Relaxed crystal structures

Tl2Sn2S5 (C2/c), relaxed in PBE:
{"group": "C2/c", "cell": {"a": 11.347, "b": 7.985, "c": 11.634, "beta": 108.31}, "sites": [["Tl", "8f", 0.2177, 0.3199, 0.3175], ["Sn", "8f", 0.0946, 0.1543, 0.9418], ["S", "4e", 0, 0.6851, 0.25], ["S", "8f", 0.0116, 0.1367, 0.1146], ["S", "8f", 0.196, 0.445, 0.0378]]}

Sr2SnS4 (Ama2), relaxed in PBE:
{"group": "Ama2", "cell": {"a": 10.122, "b": 10.521, "c": 7.317}, "sites": [["Sr", "4a", 0, 0, 0], ["Sr", "4b", 0.25, 0.1877, 0.4587], ["Sn", "4b", 0.25, 0.2754, -0.029], ["S", "4b", 0.25, 0.0697, 0.8139], ["S", "4b", 0.25, 0.4365, 0.7352], ["S", "8c", 0.0568, 0.2693, 0.1659]]}

BaSnS2 (P21/c), relaxed in PBE:
{"group": "P2_1/c", "cell": {"a": 6.176, "b": 12.49, "c": 6.33, "beta": 94.78}, "sites": [["Ba", "4e", 1.0434, 0.1236, 0.2593], ["Sn", "4e", 0.5217, 0.1328, 0.7819], ["S", "4e", 0.1014, 0.1234, 0.7627], ["S", "4e", 0.549, 0.1616, 0.3714]]}

SnGeS3 (P21/c), relaxed in PBE:
{"group": "P2_1/c", "cell": {"a": 6.154, "b": 14.543, "c": 6.265, "beta": 95.7}, "sites": [["Sn", "4e", 0.7094, 0.4124, 0.6924], ["Ge", "4e", 0.126, 0.3121, 0.3884], ["S", "4e", 0.766, 0.3211, 0.3482], ["S", "4e", 0.272, 0.4347, 0.5692], ["S", "4e", 0.2591, 0.3157, 0.0647]]}

SnSiS3 (P21/c), relaxed in PBE:
{"group": "P2_1/c", "cell": {"a": 6.08, "b": 14.362, "c": 6.079, "beta": 95.8}, "sites": [["Sn", "4e", 0.7194, 0.4104, 0.703], ["Si", "4e", 0.1348, 0.3119, 0.3933], ["S", "4e", 0.7871, 0.3205, 0.3471], ["S", "4e", 0.2747, 0.432, 0.5638], ["S", "4e", 0.2647, 0.3102, 0.0737]]}

BaSrSnS4 (Ama2), relaxed in PBE:
{"group": "Ama2", "cell": {"a": 9.977, "b": 10.755, "c": 7.711}, "sites": [["Sr", "4a", 0, 0, 0], ["Ba", "4b", 0.25, 0.1835, 0.4437], ["Sn", "4b", 0.25, 0.2667, -0.0545], ["S", "4b", 0.25, 0.0617, 0.8056], ["S", "4b", 0.25, 0.4284, 0.7247], ["S", "8c", 0.0537, 0.2642, 0.1288]]}

BaCaSnS4 (Ama2), relaxed in PBE:
{"group": "Ama2", "cell": {"a": 9.609, "b": 10.593, "c": 7.805}, "sites": [["Ca", "4a", 0, 0, 0], ["Ba", "4b", 0.25, 0.1829, 0.4296], ["Sn", "4b", 0.25, 0.2576, -0.0767], ["S", "4b", 0.25, 0.0462, 0.7938], ["S", "4b", 0.25, 0.4274, 0.713], ["S", "8c", 0.0484, 0.2521, 0.1064]]}

Ba2SnS4 (Ama2), relaxed in PBE:
{"group": "Ama2", "cell": {"a": 10.457, "b": 10.95, "c": 7.634}, "sites": [["Ba", "4a", 0, 0, 0], ["Ba", "4b", 0.25, 0.1846, 0.457], ["Sn", "4b", 0.25, 0.2771, -0.0303], ["S", "4b", 0.25, 0.079, 0.822], ["S", "4b", 0.25, 0.4308, 0.74], ["S", "8c", 0.061, 0.2759, 0.154]]}

BaSnSiS4 (Ama2), relaxed in PBE:
{"group": "Ama2", "cell": {"a": 10.557, "b": 10.066, "c": 7.275}, "sites": [["Ba", "4a", 0, 0, 0.02], ["Sn", "4b", 0.25, 0.1928, 0.4472], ["Si", "4b", 0.25, 0.2863, 0.0051], ["S", "4b", 0.25, 0.1086, 0.849], ["S", "4b", 0.25, 0.4484, 0.8085], ["S", "8c", 0.0852, 0.2863, 0.1798]]}

BaMgSnS4 (Cc), relaxed in PBE:
{"group": "Cc", "cell": {"a": 6.709, "b": 11.185, "c": 10.887, "beta": 89.92}, "sites": [["Ba", "4a", 0, 0.017, 0], ["Sn", "4a", -0.0041, 0.2694, 0.2715], ["Mg", "4a", 0.5497, 0.2284, 0.1689], ["S", "4a", 0.216, 0.266, 0.0949], ["S", "4a", 0.2013, 0.2553, 0.4515], ["S", "4a", 0.7893, 0.0873, 0.2562], ["S", "4a", 0.7271, 0.4128, 0.2498]]}

BaMgSnS4 (I-4), relaxed in PBE:
{"group": "I-4", "cell": {"a": 6.981, "c": 8.263}, "sites": [["Ba", "2a", 0, 0, 0], ["Sn", "2b", 0, 0, 0.5], ["Mg", "2c", 0, 0.5, 0.25], ["S", "8g", 0.186, 0.2152, 0.3319]]}

SrMgSnS4 (I-4), relaxed in PBE:
{"group": "I-4", "cell": {"a": 6.821, "c": 7.967}, "sites": [["Sr", "2a", 0, 0, 0], ["Sn", "2b", 0, 0, 0.5], ["Mg", "2c", 0, 0.5, 0.25], ["S", "8g", 0.1994, 0.2125, 0.3266]]}

BaCaSnS4 (I-4), relaxed in PBE:
{"group": "I-4", "cell": {"a": 7.232, "c": 8}, "sites": [["Ba", "2a", 0, 0, 0], ["Sn", "2b", 0, 0, 0.5], ["Ca", "2c", 0, 0.5, 0.25], ["S", "8g", 0.1991, 0.1912, 0.328]]}
